Relaxed structures from a DFT study of Sb on Ir's site at the 1/2⟨110⟩ 60° dislocation in Ir (Fm-3m)

They can include metastable forms and reference structures, such as a clean host or a free molecule. Learned potentials proposed many of the starting structures, and made any amorphous part.

The defect in the dipole's cell (Ir629Sb), relaxed in PBEsol with the first 420 atoms held:
630
Lattice="41.2196 0 -0.6772 1.2199 26.5685 0.7014 0 0 8.1259" pbc="T T T"
Ir 29.19 1.041 -0.292
Ir 24.336 1.26 -0.314
Ir 30.854 3.17 -0.224
Ir 26.027 3.374 -0.24
Ir 32.51 5.323 -0.163
Ir 27.737 5.492 -0.171
Ir 22.82 5.698 -0.175
Ir 37.247 5.254 -0.142
Ir 34.148 7.5 -0.118
Ir 38.822 7.468 -0.115
Ir 29.502 7.641 -0.119
Ir 24.94 7.872 -0.109
Ir 20.484 8.04 -0.073
Ir 35.735 9.694 -0.085
Ir 40.367 9.702 -0.11
Ir 31.114 9.81 -0.072
Ir 26.536 10.019 -0.053
Ir 16.011 7.983 0.024
Ir 21.998 10.23 -0.01
Ir 32.693 11.983 -0.032
Ir 28.119 12.183 -0.007
Ir 23.564 12.403 0.025
Ir 34.266 14.157 0.003
Ir 29.71 14.351 0.036
Ir 17.475 10.246 0.074
Ir 19.005 12.484 0.07
Ir 25.146 14.57 0.064
Ir 15.953 14.682 0.139
Ir 20.551 14.695 0.09
Ir 31.289 16.51 0.081
Ir 26.728 16.74 0.107
Ir 22.118 16.889 0.12
Ir 12.946 10.178 0.213
Ir 14.444 12.432 0.158
Ir 11.351 14.57 0.23
Ir 28.342 18.902 0.157
Ir 23.715 19.074 0.159
Ir 30.177 21.048 0.21
Ir 25.382 21.24 0.206
Ir 11.497 7.925 0.259
Ir 9.859 12.287 0.304
Ir 31.897 23.159 0.285
Ir 27.056 23.379 0.269
Ir 28.732 25.497 0.338
Ir 23.893 25.694 0.313
Ir 8.376 9.992 0.387
Ir 2.274 7.549 0.544
Ir 6.922 7.704 0.468
Ir 3.773 9.811 0.503
Ir 0.762 5.301 0.563
Ir 5.506 5.436 0.586
Ir 8.803 3.365 0.669
Ir 10.305 5.602 0.677
Ir 12.145 1.304 0.775
Ir 17.028 1.386 0.948
Ir 13.699 3.519 0.879
Ir 21.9 1.357 1.022
Ir 18.641 3.585 1.041
Ir 31.609 0.943 1.074
Ir 26.766 1.15 1.052
Ir 33.252 3.097 1.143
Ir 28.447 3.265 1.122
Ir 23.597 3.489 1.104
Ir 15.245 5.711 1.092
Ir 34.88 5.274 1.2
Ir 39.614 5.263 1.228
Ir 30.131 5.398 1.186
Ir 25.317 5.599 1.183
Ir 20.22 5.746 1.175
Ir 36.484 7.469 1.239
Ir 41.159 7.496 1.235
Ir 31.819 7.558 1.235
Ir 27.206 7.746 1.238
Ir 18.258 8.008 1.315
Ir 22.705 7.995 1.259
Ir 33.421 9.737 1.276
Ir 38.051 9.682 1.26
Ir 28.818 9.905 1.289
Ir 24.265 10.141 1.319
Ir 34.992 11.925 1.309
Ir 30.401 12.073 1.334
Ir 19.733 10.259 1.379
Ir 25.842 12.299 1.363
Ir 21.284 12.469 1.398
Ir 31.987 14.239 1.375
Ir 27.432 14.466 1.405
Ir 22.851 14.649 1.43
Ir 13.752 7.978 1.495
Ir 15.216 10.219 1.49
Ir 16.726 12.467 1.462
Ir 13.652 14.636 1.533
Ir 18.251 14.704 1.465
Ir 29.015 16.632 1.451
Ir 24.428 16.827 1.468
Ir 15.171 16.891 1.512
Ir 19.802 16.921 1.481
Ir 30.62 18.785 1.506
Ir 26.037 19 1.513
Ir 16.707 19.131 1.51
Ir 21.382 19.122 1.511
Ir 13.537 21.285 1.504
Ir 18.272 21.353 1.531
Ir 15.081 23.522 1.514
Ir 11.82 25.629 1.454
Ir 12.154 12.372 1.579
Ir 27.77 21.151 1.564
Ir 23.007 21.306 1.554
Ir 29.471 23.274 1.63
Ir 24.653 23.467 1.613
Ir 19.867 23.557 1.579
Ir 16.652 25.742 1.564
Ir 21.483 25.749 1.647
Ir 9.222 7.81 1.74
Ir 10.664 10.097 1.656
Ir 31.159 25.386 1.703
Ir 26.309 25.604 1.682
Ir 6.079 9.893 1.807
Ir 3.131 5.362 1.928
Ir 4.603 7.618 1.871
Ir 1.461 9.747 1.895
Ir 7.892 5.521 1.958
Ir 9.719 1.218 2.072
Ir 11.224 3.461 2.081
Ir 14.583 1.353 2.225
Ir 19.468 1.397 2.347
Ir 16.165 3.555 2.34
Ir 12.782 5.647 2.277
Ir 29.19 1.041 2.416
Ir 24.336 1.26 2.395
Ir 21.138 3.581 2.435
Ir 30.854 3.17 2.485
Ir 26.027 3.374 2.469
Ir 32.51 5.323 2.546
Ir 27.737 5.492 2.538
Ir 17.706 5.741 2.507
Ir 22.82 5.698 2.534
Ir 37.247 5.254 2.567
Ir 34.148 7.5 2.59
Ir 38.822 7.468 2.594
Ir 29.502 7.641 2.589
Ir 24.94 7.872 2.6
Ir 20.484 8.04 2.636
Ir 35.735 9.694 2.624
Ir 40.367 9.702 2.598
Ir 31.114 9.81 2.636
Ir 16.011 7.983 2.732
Ir 26.536 10.019 2.656
Ir 21.998 10.23 2.698
Ir 32.693 11.983 2.677
Ir 28.119 12.183 2.702
Ir 23.564 12.403 2.733
Ir 34.266 14.157 2.712
Ir 29.71 14.351 2.745
Ir 17.475 10.246 2.783
Ir 19.005 12.484 2.778
Ir 25.146 14.57 2.772
Ir 15.953 14.682 2.848
Ir 20.551 14.695 2.799
Ir 31.289 16.51 2.79
Ir 26.728 16.74 2.816
Ir 17.486 16.921 2.847
Ir 22.118 16.889 2.828
Ir 12.688 23.464 2.837
Ir 12.946 10.178 2.922
Ir 14.444 12.432 2.867
Ir 11.351 14.57 2.938
Ir 12.857 16.839 2.896
Ir 28.342 18.902 2.866
Ir 14.371 19.093 2.871
Ir 19.045 19.142 2.863
Ir 23.715 19.074 2.867
Ir 30.177 21.048 2.919
Ir 25.382 21.24 2.915
Ir 15.905 21.333 2.87
Ir 20.639 21.343 2.898
Ir 17.475 23.554 2.904
Ir 14.233 25.7 2.857
Ir 11.497 7.925 2.968
Ir 9.859 12.287 3.013
Ir 31.897 23.159 2.993
Ir 27.056 23.379 2.977
Ir 22.258 23.529 2.953
Ir 28.732 25.497 3.046
Ir 23.893 25.694 3.022
Ir 19.07 25.762 2.969
Ir 8.376 9.992 3.096
Ir 6.922 7.704 3.177
Ir 3.773 9.811 3.212
Ir 0.762 5.301 3.272
Ir 5.506 5.436 3.295
Ir 2.274 7.549 3.253
Ir 8.803 3.365 3.377
Ir 10.305 5.602 3.386
Ir 12.145 1.304 3.484
Ir 13.699 3.519 3.587
Ir 17.028 1.386 3.657
Ir 21.9 1.357 3.731
Ir 18.641 3.585 3.749
Ir 31.609 0.943 3.783
Ir 26.766 1.15 3.761
Ir 28.447 3.265 3.831
Ir 23.597 3.489 3.813
Ir 15.245 5.711 3.801
Ir 33.252 3.097 3.852
Ir 34.88 5.274 3.908
Ir 39.614 5.263 3.937
Ir 30.131 5.398 3.894
Ir 25.317 5.599 3.892
Ir 20.22 5.746 3.883
Ir 36.484 7.469 3.947
Ir 41.159 7.496 3.944
Ir 31.819 7.558 3.943
Ir 27.206 7.746 3.947
Ir 18.258 8.008 4.023
Ir 22.705 7.995 3.968
Ir 33.421 9.737 3.985
Ir 38.051 9.682 3.968
Ir 28.818 9.905 3.998
Ir 24.265 10.141 4.028
Ir 34.992 11.925 4.018
Ir 30.401 12.073 4.043
Ir 19.733 10.259 4.088
Ir 25.842 12.299 4.071
Ir 21.284 12.469 4.106
Ir 31.987 14.239 4.084
Ir 27.432 14.466 4.114
Ir 22.851 14.649 4.139
Ir 13.752 7.978 4.203
Ir 15.216 10.219 4.199
Ir 16.726 12.467 4.17
Ir 13.652 14.636 4.241
Ir 18.251 14.704 4.174
Ir 29.015 16.632 4.16
Ir 24.428 16.827 4.177
Ir 15.171 16.891 4.221
Ir 19.802 16.921 4.19
Ir 30.62 18.785 4.215
Ir 26.037 19 4.222
Ir 16.707 19.132 4.218
Ir 21.382 19.122 4.219
Ir 13.537 21.285 4.213
Ir 18.272 21.353 4.239
Ir 15.081 23.522 4.222
Ir 11.82 25.629 4.163
Ir 12.154 12.372 4.288
Ir 27.77 21.151 4.273
Ir 23.007 21.306 4.263
Ir 29.471 23.274 4.339
Ir 24.653 23.467 4.322
Ir 19.867 23.557 4.287
Ir 16.652 25.742 4.273
Ir 9.222 7.81 4.449
Ir 10.664 10.097 4.365
Ir 31.159 25.386 4.411
Ir 26.309 25.604 4.39
Ir 21.483 25.749 4.355
Ir 6.079 9.893 4.516
Ir 3.131 5.362 4.637
Ir 4.603 7.618 4.579
Ir 1.461 9.747 4.604
Ir 7.892 5.521 4.667
Ir 9.719 1.218 4.78
Ir 11.224 3.461 4.79
Ir 14.583 1.353 4.933
Ir 16.165 3.555 5.048
Ir 12.782 5.647 4.985
Ir 29.19 1.041 5.125
Ir 24.336 1.26 5.103
Ir 19.468 1.397 5.056
Ir 21.138 3.581 5.144
Ir 30.854 3.17 5.194
Ir 26.027 3.374 5.178
Ir 27.737 5.492 5.246
Ir 17.706 5.741 5.216
Ir 22.82 5.698 5.243
Ir 32.51 5.323 5.254
Ir 37.247 5.254 5.275
Ir 34.148 7.5 5.299
Ir 38.822 7.468 5.302
Ir 29.502 7.641 5.298
Ir 24.94 7.872 5.308
Ir 20.484 8.04 5.344
Ir 35.735 9.694 5.333
Ir 40.367 9.702 5.307
Ir 31.114 9.81 5.345
Ir 16.011 7.983 5.441
Ir 26.536 10.019 5.365
Ir 21.998 10.23 5.407
Ir 32.693 11.983 5.385
Ir 28.119 12.183 5.411
Ir 23.564 12.403 5.442
Ir 34.266 14.157 5.42
Ir 17.475 10.246 5.492
Ir 19.005 12.484 5.487
Ir 29.71 14.351 5.454
Ir 25.146 14.57 5.481
Ir 20.551 14.695 5.508
Ir 31.289 16.51 5.499
Ir 26.728 16.74 5.525
Ir 22.118 16.889 5.537
Ir 12.688 23.464 5.546
Ir 12.946 10.178 5.63
Ir 14.444 12.432 5.576
Ir 11.351 14.57 5.647
Ir 15.953 14.682 5.556
Ir 12.857 16.839 5.605
Ir 17.486 16.921 5.556
Ir 28.342 18.902 5.574
Ir 14.371 19.093 5.58
Ir 19.045 19.142 5.572
Ir 23.715 19.074 5.576
Ir 30.177 21.048 5.628
Ir 25.382 21.24 5.623
Ir 15.905 21.333 5.579
Ir 20.639 21.343 5.607
Ir 17.475 23.554 5.613
Ir 14.233 25.7 5.565
Ir 11.497 7.925 5.676
Ir 9.859 12.287 5.722
Ir 31.897 23.159 5.702
Ir 27.056 23.379 5.686
Ir 22.258 23.529 5.662
Ir 23.893 25.694 5.73
Ir 19.07 25.762 5.678
Ir 8.376 9.992 5.804
Ir 28.732 25.497 5.755
Ir 6.922 7.704 5.885
Ir 3.773 9.811 5.921
Ir 0.762 5.301 5.981
Ir 5.506 5.436 6.003
Ir 2.274 7.549 5.961
Ir 8.803 3.365 6.086
Ir 10.305 5.602 6.094
Ir 12.145 1.304 6.192
Ir 13.699 3.519 6.296
Ir 17.028 1.386 6.366
Ir 21.9 1.357 6.439
Ir 31.609 0.943 6.492
Ir 26.766 1.15 6.47
Ir 28.447 3.265 6.539
Ir 23.597 3.489 6.521
Ir 18.641 3.585 6.458
Ir 15.245 5.711 6.509
Ir 33.252 3.097 6.561
Ir 34.88 5.274 6.617
Ir 39.614 5.263 6.645
Ir 30.131 5.398 6.603
Ir 25.317 5.599 6.6
Ir 20.22 5.746 6.592
Ir 36.484 7.469 6.656
Ir 41.159 7.496 6.652
Ir 31.819 7.558 6.652
Ir 27.206 7.746 6.655
Ir 18.258 8.008 6.732
Ir 22.705 7.995 6.677
Ir 33.421 9.737 6.694
Ir 38.051 9.682 6.677
Ir 28.818 9.905 6.707
Ir 24.265 10.141 6.737
Ir 34.992 11.925 6.726
Ir 19.733 10.259 6.796
Ir 30.401 12.073 6.752
Ir 25.842 12.299 6.78
Ir 21.284 12.469 6.815
Ir 31.987 14.239 6.792
Ir 27.432 14.466 6.823
Ir 22.851 14.649 6.848
Ir 13.752 7.978 6.912
Ir 15.216 10.219 6.908
Ir 16.726 12.467 6.879
Ir 18.251 14.704 6.882
Ir 29.015 16.632 6.869
Ir 24.428 16.827 6.886
Ir 15.171 16.891 6.929
Ir 19.802 16.921 6.899
Ir 30.62 18.785 6.923
Ir 26.037 19 6.931
Ir 16.707 19.132 6.927
Ir 21.382 19.122 6.928
Ir 13.537 21.285 6.922
Ir 18.272 21.353 6.948
Ir 15.081 23.522 6.931
Ir 11.82 25.629 6.871
Ir 12.154 12.372 6.997
Ir 13.652 14.636 6.95
Ir 27.77 21.151 6.981
Ir 23.007 21.306 6.971
Ir 29.471 23.274 7.048
Ir 24.653 23.467 7.03
Ir 19.867 23.557 6.996
Ir 16.652 25.742 6.982
Ir 10.664 10.097 7.074
Ir 31.159 25.386 7.12
Ir 26.309 25.604 7.099
Ir 21.483 25.749 7.064
Ir 9.222 7.81 7.158
Ir 6.079 9.893 7.224
Ir 3.131 5.362 7.346
Ir 4.603 7.618 7.288
Ir 1.461 9.747 7.313
Ir 7.892 5.521 7.376
Ir 9.719 1.218 7.489
Ir 11.224 3.461 7.498
Ir 14.583 1.353 7.642
Ir 12.782 5.647 7.694
Ir 19.468 1.397 7.765
Ir 16.165 3.555 7.757
Ir 21.138 3.581 7.852
Ir 17.706 5.741 7.925
Ir 12.857 16.839 8.313
Ir 17.486 16.921 8.265
Ir 14.371 19.093 8.289
Ir 19.045 19.142 8.28
Ir 15.905 21.333 8.287
Ir 20.639 21.343 8.316
Ir 12.688 23.464 8.254
Ir 17.475 23.554 8.321
Ir 14.233 25.7 8.274
Ir 22.258 23.529 8.371
Ir 19.07 25.762 8.387
Ir 34.013 0.881 -0.267
Ir 38.833 0.861 -0.217
Ir 35.64 3.063 -0.199
Ir 40.43 3.06 -0.127
Ir 37.293 11.902 -0.064
Ir 38.83 14.132 -0.057
Ir 40.35 16.373 -0.082
Ir 41.805 18.686 -0.056
Ir 35.824 16.348 0.026
Ir 37.313 18.57 0.083
Ir 32.866 18.651 0.137
Ir 35.163 20.876 0.204
Ir 40.077 20.876 0.202
Ir 36.785 23.027 0.316
Ir 5.271 12.088 0.447
Ir 6.763 14.382 0.362
Ir 3.671 16.458 0.445
Ir 41.63 23.105 0.39
Ir 38.434 25.225 0.398
Ir 33.582 25.289 0.359
Ir 2.174 14.21 0.511
Ir 2.453 0.936 0.622
Ir 3.992 3.186 0.614
Ir 0.672 11.95 0.551
Ir 7.293 1.125 0.686
Ir 36.419 0.858 1.104
Ir 38.033 3.052 1.18
Ir 39.591 11.911 1.264
Ir 36.547 14.12 1.331
Ir 41.107 14.154 1.25
Ir 38.087 16.348 1.334
Ir 2.125 25.233 1.311
Ir 33.557 16.403 1.412
Ir 39.55 18.598 1.386
Ir 5.509 23.207 1.442
Ir 6.999 25.456 1.405
Ir 35.091 18.571 1.47
Ir 12.04 19.034 1.536
Ir 8.818 21.142 1.512
Ir 10.299 23.39 1.471
Ir 9.056 14.483 1.647
Ir 10.549 16.767 1.584
Ir 7.405 18.868 1.624
Ir 4.097 20.94 1.559
Ir 32.621 20.939 1.565
Ir 37.673 20.861 1.569
Ir 7.566 12.185 1.734
Ir 5.957 16.578 1.708
Ir 39.244 23.044 1.7
Ir 34.32 23.062 1.65
Ir 36.007 25.231 1.729
Ir 4.471 14.283 1.791
Ir 2.843 18.638 1.823
Ir 40.866 25.257 1.803
Ir 0.049 0.865 1.92
Ir 1.598 3.112 1.941
Ir 2.973 12.008 1.858
Ir 1.391 16.406 1.879
Ir 4.867 1.025 2.01
Ir 6.395 3.272 1.995
Ir 1.399 20.939 2.264
Ir 34.013 0.881 2.442
Ir 38.84 0.85 2.494
Ir 35.639 3.061 2.51
Ir 40.428 3.06 2.582
Ir 37.292 11.901 2.644
Ir 40.349 16.372 2.629
Ir 41.813 18.656 2.641
Ir 38.827 14.128 2.652
Ir 35.824 16.347 2.734
Ir 4.552 25.339 2.725
Ir 37.314 18.56 2.787
Ir 32.866 18.65 2.845
Ir 3.075 23.051 2.768
Ir 7.903 23.306 2.809
Ir 9.412 25.547 2.784
Ir 9.72 18.959 2.923
Ir 35.191 20.881 2.914
Ir 40.168 20.874 2.902
Ir 6.461 21.051 2.892
Ir 11.182 21.22 2.864
Ir 8.247 16.679 2.993
Ir 36.79 23.037 3.027
Ir 6.764 14.378 3.069
Ir 3.672 16.47 3.149
Ir 5.101 18.773 3.053
Ir 41.707 23.068 3.071
Ir 38.429 25.229 3.106
Ir 33.582 25.289 3.067
Ir 5.272 12.085 3.155
Ir 2.175 14.212 3.221
Ir 2.455 0.934 3.33
Ir 3.992 3.186 3.323
Ir 0.672 11.949 3.259
Ir 7.29 1.123 3.393
Ir 36.42 0.858 3.815
Ir 38.03 3.054 3.884
Ir 39.592 11.911 3.972
Ir 36.547 14.12 4.041
Ir 41.106 14.152 3.958
Ir 38.086 16.346 4.043
Ir 2.127 25.233 4.022
Ir 33.558 16.403 4.121
Ir 39.546 18.611 4.088
Ir 6.995 25.454 4.112
Ir 35.091 18.573 4.177
Ir 12.041 19.034 4.245
Ir 8.816 21.142 4.22
Ir 5.495 23.206 4.15
Ir 10.305 23.391 4.179
Ir 10.549 16.767 4.293
Ir 7.406 18.867 4.329
Ir 4.068 20.94 4.25
Ir 32.618 20.938 4.269
Ir 37.664 20.859 4.257
Ir 7.566 12.185 4.443
Ir 9.056 14.483 4.355
Ir 5.96 16.576 4.412
Ir 39.243 23.044 4.392
Ir 34.316 23.063 4.357
Ir 36.007 25.229 4.44
Ir 4.472 14.285 4.497
Ir 2.839 18.643 4.541
Ir 40.863 25.247 4.497
Ir 0.048 0.863 4.628
Ir 1.599 3.111 4.65
Ir 2.971 12.012 4.566
Ir 1.388 16.403 4.589
Ir 4.867 1.026 4.718
Ir 6.395 3.272 4.702
Ir 1.382 20.909 4.945
Ir 34.012 0.881 5.15
Ir 38.831 0.863 5.202
Ir 35.64 3.062 5.218
Ir 40.431 3.058 5.29
Ir 40.343 16.367 5.342
Ir 41.8 18.611 5.326
Ir 37.292 11.899 5.352
Ir 38.825 14.125 5.361
Ir 35.824 16.35 5.443
Ir 4.552 25.337 5.435
Ir 37.313 18.566 5.496
Ir 3.053 23.057 5.461
Ir 7.904 23.308 5.514
Ir 9.412 25.547 5.492
Ir 32.867 18.652 5.555
Ir 9.718 18.958 5.632
Ir 35.159 20.878 5.628
Ir 40.087 20.866 5.602
Ir 6.464 21.053 5.582
Ir 11.18 21.22 5.571
Ir 8.249 16.679 5.702
Ir 36.783 23.024 5.736
Ir 6.764 14.381 5.778
Ir 3.677 16.456 5.845
Ir 5.108 18.766 5.756
Ir 41.677 23.081 5.795
Ir 38.431 25.224 5.814
Ir 33.582 25.289 5.776
Ir 5.271 12.088 5.863
Ir 2.174 14.208 5.93
Ir 2.453 0.935 6.037
Ir 3.993 3.187 6.031
Ir 0.672 11.949 5.969
Ir 7.295 1.125 6.102
Ir 36.42 0.854 6.522
Ir 38.033 3.05 6.595
Ir 39.59 11.908 6.681
Ir 36.547 14.121 6.749
Ir 41.106 14.151 6.667
Ir 2.131 25.238 6.729
Ir 38.085 16.348 6.752
Ir 33.558 16.403 6.83
Ir 39.555 18.604 6.8
Ir 7.002 25.458 6.817
Ir 35.093 18.57 6.886
Ir 8.815 21.142 6.927
Ir 5.5 23.21 6.854
Ir 10.3 23.39 6.887
Ir 10.549 16.767 7.002
Ir 7.407 18.866 7.038
Ir 12.04 19.034 6.954
Ir 4.154 20.92 6.974
Ir 32.627 20.94 6.979
Ir 37.704 20.858 6.972
Ir 9.056 14.482 7.064
Ir 5.958 16.575 7.125
Ir 39.266 23.048 7.105
Ir 34.324 23.064 7.066
Ir 36.006 25.231 7.149
Ir 7.566 12.186 7.151
Ir 4.472 14.283 7.207
Ir 2.873 18.592 7.226
Ir 40.875 25.248 7.203
Ir 0.044 0.863 7.337
Ir 2.972 12.009 7.276
Ir 1.388 16.409 7.298
Ir 4.868 1.025 7.427
Ir 1.599 3.111 7.358
Ir 6.395 3.272 7.412
Sb 1.539 20.951 7.672
Ir 4.583 25.361 8.14
Ir 3.13 23.11 8.198
Ir 7.903 23.305 8.225
Ir 9.412 25.548 8.201
Ir 9.717 18.958 8.342
Ir 6.47 21.049 8.311
Ir 11.179 21.22 8.28
Ir 8.247 16.679 8.411
Ir 5.106 18.774 8.473
